Relaxed structures from a DFT study of these cases:
- N on O's site with added H near the interface of amorphous HfO2 on amorphous InGaZn4O7
- N on O's site near the interface of amorphous HfO2 on amorphous InGaZn4O7

They can include metastable forms and reference structures, such as a clean host or a free molecule. Learned potentials proposed many of the starting structures, and made any amorphous part.

A periodic cell (Ga11HHf40In11NO156Zn44, charge +3, net moment 1 μB), relaxed in r2SCAN:
264
Lattice="11 0 0 0 11 0 0 0 26.5684" pbc="T T T"
O 4.401 8.634 0.109
O 2.964 6.481 0.647
O 10.952 7.127 0.556
In 1.437 2.538 0.861
O 6.757 8.977 0.924
O 9.706 9.493 0.89
Zn 0.111 10.813 1.036
Zn 7.34 7.128 1.123
O 1.893 10.017 1.212
O 6.17 5.576 1.322
Zn 5.93 1.799 1.44
Zn 2.86 8.389 1.42
O 5.18 0.004 1.504
O 1.285 4.5 1.478
In 7.982 10.501 1.612
O 10.832 1.571 2.018
Zn 4.409 6.013 1.973
Zn 3.316 0.071 2.089
Zn 10.154 7.913 2.189
O 7.77 1.44 2.318
O 2.602 1.847 2.466
O 5.353 3.269 2.515
Zn 5.515 9.139 2.508
O 8.88 4.122 2.649
Zn 6.907 4.365 2.686
Ga 9.276 2.36 2.773
O 8.408 7.249 2.789
O 4.198 7.81 2.849
Zn 1.452 5.176 3.232
O 3.441 5.411 3.603
O 0.087 6.5 3.649
O 7.028 9.94 3.581
Zn 0.963 1.825 3.718
In 3.709 3.205 3.721
O 10.237 9.165 3.913
O 3.957 10.563 3.954
In 9.038 5.686 4.111
Zn 5.757 0.216 4.362
O 1.699 3.513 4.43
Zn 8.181 8.653 4.44
O 9.931 1.861 4.505
O 2.162 8.343 4.542
O 7.082 4.848 4.603
Ga 3.594 7.042 4.584
Zn 10.105 10.928 4.713
Ga 0.38 7.944 4.77
O 5.016 2.046 4.992
O 1.252 0.281 5.072
Ga 2.721 10.018 5.138
Zn 6.361 3.331 5.455
O 8.252 7.166 5.668
O 5.035 7.37 5.681
Zn 1.029 4.656 5.912
O 10.034 4.929 5.857
Zn 9.544 3.035 6.098
Zn 6.506 6.123 6.055
O 8.87 10.383 6.114
O 2.359 6.074 6.24
O 5.974 10.822 6.369
Ga 1.169 1.312 6.633
O 0.074 7.912 6.577
Zn 4.646 1.291 6.733
O 7.75 2.381 6.735
Zn 5.347 8.96 6.724
Ga 7.647 0.468 6.941
O 0.432 2.949 6.918
O 5.366 4.494 6.85
O 3.268 9.465 6.858
In 9.46 6.528 7.307
Zn 10.153 9.527 7.34
O 2.84 1.103 7.394
Zn 3.7 5.252 7.409
Zn 1.99 7.628 7.52
O 0.143 0.211 7.712
O 7.649 5.474 7.977
O 6.337 8.305 8.339
In 6.605 3.603 8.367
Ga 2.648 10.421 8.445
O 5.221 2.001 8.466
Zn 0.647 3.855 8.696
O 10.707 5.556 8.73
O 7.653 0.207 8.766
O 2.613 4.101 8.813
O 3.528 6.847 8.8
O 9.385 8.345 8.75
O 1.515 9.001 8.881
Zn 3.307 2.319 9.175
Ga 0.234 0.878 9.433
Zn 4.613 8.331 9.412
Zn 5.717 0.533 9.596
In 6.711 6.413 9.57
O 4.193 10.22 9.576
O 2.033 0.731 9.83
O 10.679 2.558 9.794
In 7.679 9.29 9.785
O 5.365 4.827 10.047
In 10.927 8.891 10.248
O 7.389 3.025 10.341
Zn 8.307 1.282 10.42
In 3.318 5.462 10.371
Ga 10.238 5.897 10.439
O 10.075 10.816 10.352
O 8.385 6.078 10.885
O 6.016 7.925 10.852
O 4.089 2.019 11.013
O 6.842 0.023 11.122
O 0.404 7.112 11.178
Zn 5.589 3.27 11.301
Zn 8.414 4.182 11.505
O 8.814 8.827 11.528
In 3.32 10.936 11.499
Zn 10.844 2.616 11.731
O 10.372 4.515 11.699
O 2.322 4.5 11.92
O 1.569 9.794 11.953
O 3.618 6.859 12.093
Zn 1.979 7.947 12.191
Zn 9.444 10.534 12.228
O 9.185 1.523 12.278
Zn 2.766 2.644 12.349
Ga 5.109 7.875 12.522
Zn 8.175 7.299 12.556
O 4.705 9.673 12.575
Zn 6.368 10.658 12.921
O 1.044 1.815 12.971
Zn 0.14 5.585 13.134
O 5.57 3.661 13.226
H 7.128 3.852 13.436
O 3.748 0.902 13.464
O 8.135 3.942 13.472
Zn 2.904 5.357 13.535
O 6.37 6.934 13.504
Zn 1.044 10.855 13.696
O 1.393 7.011 13.805
N 6.694 1.367 13.916
Ga 8.48 2.12 13.897
O 9.504 6.64 13.882
O 10.205 9.944 13.893
O 2.941 3.263 14.321
O 7.177 9.55 14.274
Zn 5.769 5.205 14.436
Zn 10.731 8.105 14.391
O 10.808 4.244 14.643
Zn 4.036 10.255 14.614
Hf 4.733 2.243 14.66
O 4.494 8.294 14.85
O 2.134 9.676 14.893
Hf 1.095 2.702 14.958
O 9.52 1.553 15.279
Hf 9.199 5.261 15.442
O 3.193 5.795 15.386
Hf 8.786 10.301 15.406
Hf 2.57 7.746 15.522
O 1.108 0.868 15.585
Hf 6.484 7.88 15.582
O 7.229 5.904 15.651
O 5.118 3.92 15.94
O 4.756 0.767 16.061
O 8.488 8.351 16.11
O 8.16 3.728 16.233
O 0.625 7.845 16.176
O 7.526 0.527 16.437
O 10.3 9.98 16.623
O 1.815 3.366 16.764
Hf 1.343 10.35 16.926
O 5.37 6.632 17.042
Hf 3.362 4.681 17.114
O 5.911 9.16 17.052
O 9.767 6.026 17.177
Hf 8.73 2.054 17.297
O 2.876 8.855 17.251
Hf 6.613 4.751 17.452
Hf 10.142 8.031 17.534
Hf 5.862 0.134 17.668
O 1.997 0.771 18.111
O 10.223 3.526 18.11
O 2.938 6.288 18.244
Hf 4.474 7.992 18.228
O 10.228 1.03 18.276
O 7.269 2.971 18.389
O 4.864 4.263 18.45
Hf 0.92 2.36 18.522
O 0.341 9.439 18.683
O 7.668 5.874 18.796
O 7.603 0.446 18.888
O 8.744 8.722 18.91
O 4.751 9.947 18.976
O 5.128 1.533 19.22
O 2.325 3.857 19.185
Hf 9.558 5.128 19.233
O 0.263 6.883 19.287
Hf 9.408 10.635 19.59
O 5.639 7.463 19.833
Hf 4.181 3.255 20.088
Hf 1.838 5.712 20.075
Hf 7.227 2.045 20.341
Hf 7.675 7.71 20.291
Hf 1.105 8.818 20.401
O 0.668 2.033 20.526
O 8.65 3.695 20.452
Hf 4.38 0.014 20.578
O 2.787 7.602 20.568
O 2.421 10.345 20.603
O 10.978 4.705 20.726
O 9.01 1.172 20.838
O 8.991 6.435 20.978
O 5.893 3.463 21.103
O 10.907 10.391 21.081
O 3.358 1.709 21.207
O 3.574 5.03 21.163
O 8.374 9.556 21.279
O 6.217 0.528 21.398
Hf 10.056 2.77 21.577
Hf 4.706 7.419 21.674
Hf 1.6 0.747 21.876
O 4.733 9.479 21.904
O 6.733 8.008 22.149
O 10.986 8.018 22.057
O 1.418 5.977 22.299
Hf 10.24 5.937 22.504
O 5.765 5.914 22.628
O 7.833 2.546 22.694
Hf 6.641 10.049 22.694
Hf 9.934 9.866 22.876
O 10.855 1.207 22.962
O 1.777 3.274 22.982
Hf 6.531 4.09 22.963
Hf 2.975 4.728 23.128
O 1.617 9.759 23.06
O 10.337 3.979 23.199
O 3.576 7.298 23.357
O 8.275 5.447 23.516
Hf 1.553 7.74 23.482
O 4.635 3.514 23.629
O 8.32 10.887 23.573
O 2.378 1.004 23.822
O 8.879 8.239 23.754
Hf 7.121 7.106 24.099
O 5.75 0.634 24.212
Hf 0.578 2.499 24.501
O 10.972 6.734 24.477
O 6.101 8.918 24.491
Hf 7.743 1.483 24.654
Hf 4.051 1.893 24.804
O 10.775 9.697 24.784
Zn 9.145 4.135 24.873
O 2.464 5.686 24.851
O 7.159 3.558 25.012
O 9.527 2.18 25.103
Hf 1.856 10.44 25.105
O 5.613 6.125 25.239
O 2.15 8.407 25.302
Hf 3.916 7.163 25.476
O 2.46 2.914 25.635
O 0.014 4.117 25.734
Hf 9.854 8.109 25.665
O 3.708 0.073 25.768
O 8.174 7.043 25.916
O 0.782 0.937 26.034
Hf 5.583 10.189 26.061
O 7.318 0.373 26.314
O 5.235 2.64 26.346
Zn 5.937 4.47 26.285
Hf 1.107 5.665 26.413

A periodic cell (Ga11HHf40In11NO156Zn44, charge +4), relaxed in r2SCAN:
264
Lattice="11 0 0 0 11 0 0 0 26.5684" pbc="T T T"
O 4.413 8.615 0.118
O 10.947 7.123 0.563
O 2.959 6.477 0.658
In 1.434 2.54 0.859
O 9.699 9.493 0.906
O 6.73 8.949 0.977
Zn 0.119 10.803 1.049
Zn 7.335 7.11 1.143
O 6.177 5.545 1.325
O 1.897 10.002 1.264
Zn 5.931 1.799 1.446
Zn 2.869 8.377 1.436
O 1.274 4.497 1.48
O 5.198 10.989 1.502
In 7.978 10.494 1.634
O 10.836 1.575 2.03
Zn 4.415 6.023 1.985
Zn 3.324 0.079 2.082
Zn 10.15 7.921 2.196
O 7.778 1.45 2.303
O 2.621 1.858 2.461
O 5.386 3.258 2.562
Zn 5.494 9.164 2.581
O 8.871 4.132 2.687
Zn 6.915 4.373 2.721
Ga 9.28 2.364 2.789
O 8.401 7.261 2.794
O 4.207 7.802 2.873
Zn 1.456 5.193 3.224
O 3.45 5.414 3.611
O 0.097 6.529 3.643
O 7.034 9.967 3.603
Zn 0.972 1.847 3.713
In 3.709 3.221 3.738
O 10.238 9.186 3.922
O 3.999 10.557 3.939
In 9.046 5.724 4.128
Zn 5.774 0.261 4.394
O 1.697 3.536 4.427
O 9.939 1.882 4.522
Zn 8.206 8.748 4.541
O 7.077 4.879 4.625
Ga 3.592 7.031 4.635
O 2.181 8.368 4.556
Zn 10.145 10.952 4.738
Ga 0.398 7.972 4.765
O 5.011 2.075 5.018
O 1.281 0.314 5.073
Ga 2.749 10.045 5.136
Zn 6.373 3.346 5.488
O 8.235 7.192 5.678
O 5.061 7.398 5.695
Zn 1.045 4.704 5.912
O 10.042 4.98 5.863
Zn 9.565 3.082 6.112
Zn 6.512 6.139 6.105
O 8.866 10.366 6.095
O 2.396 6.114 6.235
O 5.996 10.872 6.388
Ga 1.18 1.371 6.625
O 0.079 7.936 6.571
O 7.761 2.433 6.731
Zn 5.36 8.997 6.74
Zn 4.663 1.327 6.771
Ga 7.687 0.513 6.933
O 0.461 3.018 6.915
O 5.354 4.535 6.859
O 3.308 9.524 6.856
In 9.462 6.579 7.334
O 2.844 1.159 7.395
Zn 10.208 9.576 7.37
Zn 3.702 5.311 7.487
Zn 1.979 7.681 7.532
O 0.074 0.327 7.676
O 7.61 5.547 7.961
In 6.591 3.671 8.415
O 6.35 8.368 8.352
Ga 2.666 10.483 8.439
O 5.209 2.059 8.511
Zn 0.624 3.895 8.711
O 10.681 5.585 8.735
O 9.4 8.398 8.748
O 7.701 0.306 8.752
O 3.465 6.936 8.819
O 1.452 9.119 8.805
O 2.594 4.173 8.877
Zn 3.29 2.378 9.208
Ga 0.223 0.936 9.42
Zn 4.627 8.378 9.431
Zn 5.753 0.558 9.585
In 6.735 6.494 9.603
O 4.194 10.275 9.582
O 2.032 0.795 9.818
O 10.652 2.606 9.797
In 7.729 9.37 9.795
O 5.301 4.955 9.981
In 10.953 8.939 10.29
Zn 8.258 1.388 10.442
O 7.33 3.152 10.424
In 3.225 5.568 10.427
O 10.111 10.87 10.37
Ga 10.275 5.93 10.469
O 8.419 6.139 10.882
O 6.025 8.023 10.861
O 4.047 2.119 11.068
O 0.559 7.115 11.061
O 6.885 10.994 11.075
Zn 5.489 3.483 11.298
O 8.934 8.887 11.516
In 3.322 10.992 11.488
Zn 10.758 2.642 11.749
Zn 8.405 4.285 11.651
O 10.409 4.564 11.721
O 1.593 9.809 11.936
O 2.279 4.605 12.067
O 3.688 6.903 12.107
Zn 2.039 7.964 12.201
Zn 9.475 10.643 12.244
O 9.105 1.606 12.287
Zn 2.699 2.678 12.382
Zn 8.288 7.398 12.549
Ga 5.162 7.932 12.563
O 4.747 9.762 12.607
H 6.379 2.011 12.74
Zn 6.465 10.716 12.943
O 0.987 1.836 12.972
Zn 0.56 5.438 13.067
O 5.125 4.017 13.16
O 6.526 7.016 13.432
O 3.575 0.872 13.486
O 8.201 4.107 13.578
Zn 3.476 5.135 13.591
N 6.524 1.593 13.664
Zn 1.091 10.871 13.686
O 1.376 7.102 13.797
Ga 8.31 2.262 13.899
O 9.533 6.667 13.878
O 10.227 9.984 13.901
Zn 6.485 5.064 13.977
Zn 10.729 8.119 14.309
O 7.196 9.532 14.287
O 2.925 3.18 14.363
Zn 4.079 10.222 14.534
O 10.939 4.271 14.635
Hf 4.742 2.239 14.726
O 4.501 8.237 14.727
O 2.202 9.69 14.867
Hf 1.094 2.666 14.986
O 9.397 1.548 15.207
Hf 9.278 5.244 15.321
O 3.122 5.738 15.427
Hf 2.566 7.686 15.438
Hf 8.762 10.317 15.377
Hf 6.534 7.829 15.534
O 1.021 0.807 15.588
O 7.263 5.878 15.618
O 4.744 0.643 15.977
O 5.094 3.738 16.053
O 8.495 8.334 16.124
O 8.205 3.746 16.241
O 0.626 7.995 16.152
O 7.505 0.502 16.457
O 10.225 10.024 16.696
O 1.841 3.287 16.796
Hf 1.322 10.251 16.879
O 5.376 6.566 17.007
O 5.893 9.098 17.007
Hf 3.384 4.631 17.134
O 9.826 5.989 17.125
Hf 8.722 2.05 17.225
O 2.898 8.766 17.192
Hf 6.611 4.724 17.382
Hf 10.11 7.987 17.498
Hf 5.847 0.06 17.639
O 1.962 0.673 18.095
O 10.249 3.473 18.106
Hf 4.478 7.926 18.186
O 10.187 1.011 18.291
O 7.247 2.885 18.333
O 2.959 6.231 18.31
Hf 0.941 2.293 18.525
O 4.893 4.278 18.505
O 0.348 9.356 18.664
O 7.698 5.835 18.76
O 7.538 0.308 18.927
O 8.754 8.643 18.925
O 4.737 9.882 18.962
O 5.106 1.489 19.199
O 2.327 3.797 19.21
Hf 9.584 5.104 19.199
O 0.246 6.788 19.296
Hf 9.369 10.569 19.569
O 5.628 7.4 19.827
Hf 4.192 3.227 20.087
Hf 1.844 5.669 20.08
Hf 7.207 1.986 20.267
Hf 7.66 7.633 20.274
O 8.643 3.633 20.392
Hf 1.091 8.785 20.396
O 0.642 1.984 20.527
O 2.751 7.558 20.629
O 2.41 10.306 20.608
Hf 4.372 10.969 20.558
O 8.984 1.13 20.812
O 10.954 4.652 20.756
O 8.973 6.366 20.982
O 5.91 3.389 21.113
O 10.883 10.347 21.063
O 3.348 1.666 21.194
O 3.586 4.995 21.194
O 8.357 9.516 21.284
O 6.197 0.505 21.404
Hf 10.022 2.732 21.571
Hf 4.699 7.369 21.664
Hf 1.594 0.722 21.867
O 4.737 9.428 21.886
O 6.732 7.955 22.146
O 10.977 7.972 22.06
O 1.412 5.924 22.321
Hf 10.245 5.902 22.486
O 5.801 5.868 22.637
O 7.907 2.531 22.712
Hf 6.651 10.005 22.659
Hf 9.94 9.842 22.872
O 10.841 1.159 22.968
O 1.75 3.231 22.966
Hf 6.531 4.038 22.953
Hf 2.962 4.687 23.142
O 1.579 9.734 23.055
O 10.337 3.93 23.215
O 3.589 7.24 23.363
O 8.308 5.434 23.53
Hf 1.563 7.703 23.469
O 4.634 3.485 23.633
O 8.316 10.861 23.564
O 2.38 0.979 23.818
O 8.875 8.223 23.769
Hf 7.123 7.082 24.105
O 5.755 0.631 24.239
Hf 0.568 2.467 24.502
O 10.985 6.727 24.491
O 6.101 8.899 24.485
Hf 7.744 1.437 24.663
Hf 4.063 1.879 24.84
O 10.769 9.692 24.8
Zn 9.128 4.088 24.854
O 2.468 5.657 24.868
O 7.173 3.532 24.995
O 9.529 2.155 25.138
Hf 1.845 10.422 25.082
O 5.62 6.102 25.258
O 2.175 8.398 25.282
Hf 3.915 7.133 25.481
O 2.437 2.902 25.614
O 0.006 4.097 25.737
Hf 9.856 8.101 25.666
O 3.701 0.044 25.773
O 8.152 7.06 25.943
O 0.788 0.917 26.047
Hf 5.577 10.173 26.044
O 7.331 0.319 26.317
Zn 5.935 4.425 26.273
O 5.198 2.618 26.381
Hf 1.091 5.656 26.41

A periodic cell (Ga11HHf40In11NO156Zn44, charge +4), relaxed in r2SCAN:
264
Lattice="11 0 0 0 11 0 0 0 26.5684" pbc="T T T"
O 4.434 8.638 0.066
O 3.001 6.471 0.61
O 10.988 7.151 0.562
In 1.499 2.568 0.852
O 6.789 8.986 0.914
O 9.732 9.514 0.911
Zn 0.122 10.85 1.042
Zn 7.354 7.13 1.119
O 1.926 10.037 1.117
O 6.194 5.573 1.301
Zn 2.89 8.399 1.361
O 5.213 0.001 1.509
Zn 5.904 1.828 1.472
O 1.31 4.521 1.473
In 7.992 10.523 1.613
Zn 4.426 5.986 1.949
O 10.866 1.598 2.019
Zn 3.341 0.081 2.062
Zn 10.169 7.917 2.199
O 7.789 1.459 2.303
O 2.624 1.852 2.464
Zn 5.54 9.153 2.494
O 5.369 3.298 2.572
O 8.903 4.134 2.649
Zn 6.931 4.38 2.679
Ga 9.296 2.372 2.76
O 8.42 7.255 2.796
O 4.217 7.82 2.8
Zn 1.46 5.178 3.245
O 3.444 5.434 3.598
O 7.04 9.948 3.589
Zn 0.978 1.827 3.722
In 3.716 3.217 3.738
O 0.092 6.494 3.662
O 10.26 9.155 3.926
O 3.955 10.558 3.931
In 9.05 5.687 4.115
Zn 5.752 0.212 4.368
O 1.705 3.512 4.442
Zn 8.183 8.64 4.427
O 9.933 1.857 4.497
Ga 3.646 7.083 4.517
O 7.101 4.857 4.612
O 2.179 8.332 4.563
Zn 10.103 10.927 4.683
Ga 0.394 7.928 4.787
O 5.008 2.033 5.005
O 1.249 0.279 5.093
Ga 2.727 10.025 5.128
Zn 6.35 3.336 5.423
O 8.26 7.175 5.689
O 5.044 7.386 5.67
Zn 1.016 4.612 5.941
O 10.03 4.913 5.87
Zn 6.503 6.123 6.045
Zn 9.522 3.023 6.081
O 8.883 10.401 6.107
O 2.325 6.021 6.274
O 5.984 10.831 6.387
O 0.072 7.896 6.597
Ga 1.135 1.276 6.67
Zn 4.637 1.296 6.738
O 7.733 2.396 6.729
Zn 5.358 8.968 6.731
O 5.365 4.487 6.845
O 3.305 9.498 6.837
Ga 7.66 0.491 6.926
O 0.38 2.903 6.955
In 9.459 6.49 7.31
Zn 10.122 9.498 7.301
O 2.825 1.12 7.412
Zn 3.687 5.206 7.398
Zn 2.032 7.573 7.484
O 0.174 0.125 7.779
O 7.631 5.483 8.009
In 6.594 3.599 8.364
O 6.343 8.335 8.378
Ga 2.675 10.433 8.422
O 5.198 2.008 8.481
Zn 0.574 3.807 8.738
O 7.722 0.242 8.754
O 2.547 4.061 8.819
O 10.679 5.538 8.771
O 3.561 6.791 8.791
O 9.444 8.352 8.815
O 1.678 8.921 8.876
Zn 3.277 2.298 9.171
Zn 4.564 8.33 9.426
Zn 5.738 0.502 9.519
Ga 0.195 0.828 9.493
In 6.632 6.398 9.575
O 4.204 10.234 9.56
In 7.735 9.323 9.705
O 2.002 0.68 9.849
O 10.59 2.486 9.845
O 5.314 4.772 10.065
In 0.106 8.909 10.159
O 7.365 3.046 10.359
In 3.27 5.41 10.355
Zn 8.252 1.311 10.497
Ga 10.166 5.924 10.454
O 10.084 10.704 10.457
O 8.324 6.117 10.905
O 5.846 7.803 10.87
O 6.758 0.149 11.107
O 3.985 2.034 11.056
Zn 5.553 3.21 11.307
O 0.239 7.188 11.255
Zn 8.336 4.215 11.535
In 3.366 10.946 11.497
O 10.288 4.505 11.69
O 8.294 8.978 11.732
Zn 10.764 2.604 11.782
O 2.129 4.529 11.887
O 1.598 9.787 11.981
O 3.504 6.749 12.122
Zn 1.921 7.93 12.232
Zn 2.625 2.693 12.262
Zn 9.44 10.476 12.305
O 9.135 1.473 12.414
Ga 4.991 7.728 12.545
O 4.669 9.556 12.512
Zn 8.112 7.236 12.585
Zn 6.628 9.99 12.576
O 1.004 1.768 12.991
Zn 0.116 5.532 13.112
O 5.584 3.57 13.247
H 7.047 3.749 13.44
O 8.071 3.909 13.499
Zn 2.819 5.369 13.532
O 6.314 6.867 13.535
O 3.844 0.822 13.567
Zn 0.993 10.818 13.733
O 1.34 6.964 13.803
O 9.466 6.593 13.874
Ga 8.563 2.166 14.034
O 10.121 9.883 14.002
O 2.888 3.317 14.216
O 7.187 9.462 14.342
Zn 5.742 5.161 14.425
Zn 10.698 8.047 14.422
Zn 3.952 10.062 14.38
N 6.753 1.471 14.604
O 10.697 4.091 14.603
Hf 4.616 2.305 14.71
O 4.425 8.194 14.798
O 2.038 9.629 14.933
Hf 1.124 2.715 14.964
O 6.914 0.477 15.32
Hf 9.141 5.22 15.411
O 3.107 5.776 15.421
O 9.353 1.351 15.483
O 1.09 0.89 15.611
Hf 2.497 7.714 15.591
Hf 6.452 7.838 15.594
Hf 8.778 10.205 15.593
O 7.204 5.844 15.676
O 5.081 4.007 15.947
O 8.183 3.62 16.227
O 0.57 7.582 16.166
O 8.441 8.265 16.222
O 4.618 1.108 16.314
O 1.857 3.383 16.748
O 10.389 9.804 16.661
O 5.775 9.229 16.944
Hf 1.354 10.434 17.022
O 5.368 6.659 17.08
Hf 3.378 4.734 17.153
O 9.69 5.903 17.165
O 2.824 8.885 17.274
Hf 8.91 2.119 17.459
Hf 6.644 4.748 17.483
Hf 5.72 0.177 17.625
O 7.828 0.279 17.618
Hf 10.198 7.887 17.578
O 10.538 0.906 18.138
O 2.202 0.802 18.157
O 10.273 3.468 18.237
Hf 4.454 8.024 18.241
O 2.961 6.359 18.273
Hf 1.048 2.35 18.525
O 7.366 2.99 18.464
O 4.908 4.278 18.462
O 7.652 5.905 18.81
O 0.419 9.349 18.797
O 8.786 8.735 18.877
O 4.736 10.016 18.98
O 2.364 3.932 19.163
O 0.182 6.694 19.157
O 5.336 1.564 19.283
Hf 9.56 5.173 19.262
Hf 9.61 10.541 19.513
O 5.647 7.555 19.837
Hf 4.193 3.363 20.125
Hf 1.806 5.745 20.103
O 8.973 1.305 20.252
Hf 7.706 7.776 20.291
O 0.718 2.085 20.505
Hf 7.184 2.231 20.467
Hf 4.475 0.09 20.616
O 8.637 3.84 20.559
O 2.797 7.634 20.599
Hf 1.252 8.978 20.579
O 2.499 10.499 20.671
O 10.991 4.701 20.759
O 9.04 6.51 20.944
O 5.88 3.634 21.14
O 10.918 10.507 21.065
O 3.462 1.797 21.215
O 3.542 5.023 21.2
O 8.452 9.633 21.2
O 6.351 0.542 21.36
Hf 10.077 2.82 21.531
Hf 4.762 7.486 21.711
Hf 1.662 0.908 21.937
O 4.793 9.551 21.915
O 0.015 8.03 22.035
O 6.799 8.073 22.146
O 1.428 5.968 22.307
Hf 10.217 5.955 22.515
O 7.83 2.553 22.575
O 5.803 5.985 22.63
Hf 6.712 10.098 22.728
O 10.826 1.24 22.904
O 1.739 3.162 22.883
Hf 10.016 9.915 22.907
Hf 6.581 4.18 23.023
O 1.561 9.748 22.987
Hf 2.913 4.642 23.143
O 10.322 3.979 23.182
O 3.609 7.392 23.361
O 8.313 5.542 23.462
Hf 1.57 7.723 23.499
O 8.388 10.97 23.524
O 4.645 3.561 23.636
O 8.908 8.339 23.776
O 2.387 0.981 23.864
Hf 7.171 7.159 24.12
O 5.794 0.646 24.179
Hf 0.529 2.489 24.523
O 10.964 6.764 24.472
O 6.147 8.953 24.486
Hf 7.771 1.527 24.677
O 2.45 5.733 24.795
O 10.816 9.762 24.819
Hf 4.109 1.942 24.871
Zn 9.178 4.186 24.923
O 7.236 3.606 24.954
O 9.565 2.14 25.105
O 5.662 6.13 25.221
Hf 1.9 10.451 25.166
O 2.159 8.413 25.305
Hf 3.961 7.157 25.449
O 2.436 2.991 25.555
O 0.018 4.152 25.72
Hf 9.888 8.16 25.688
O 3.753 0.098 25.781
O 8.224 7.069 25.919
O 0.831 0.972 26.064
Hf 5.618 10.21 26.063
O 7.362 0.376 26.29
Zn 5.963 4.428 26.275
O 5.191 2.622 26.371
Hf 1.129 5.685 26.409
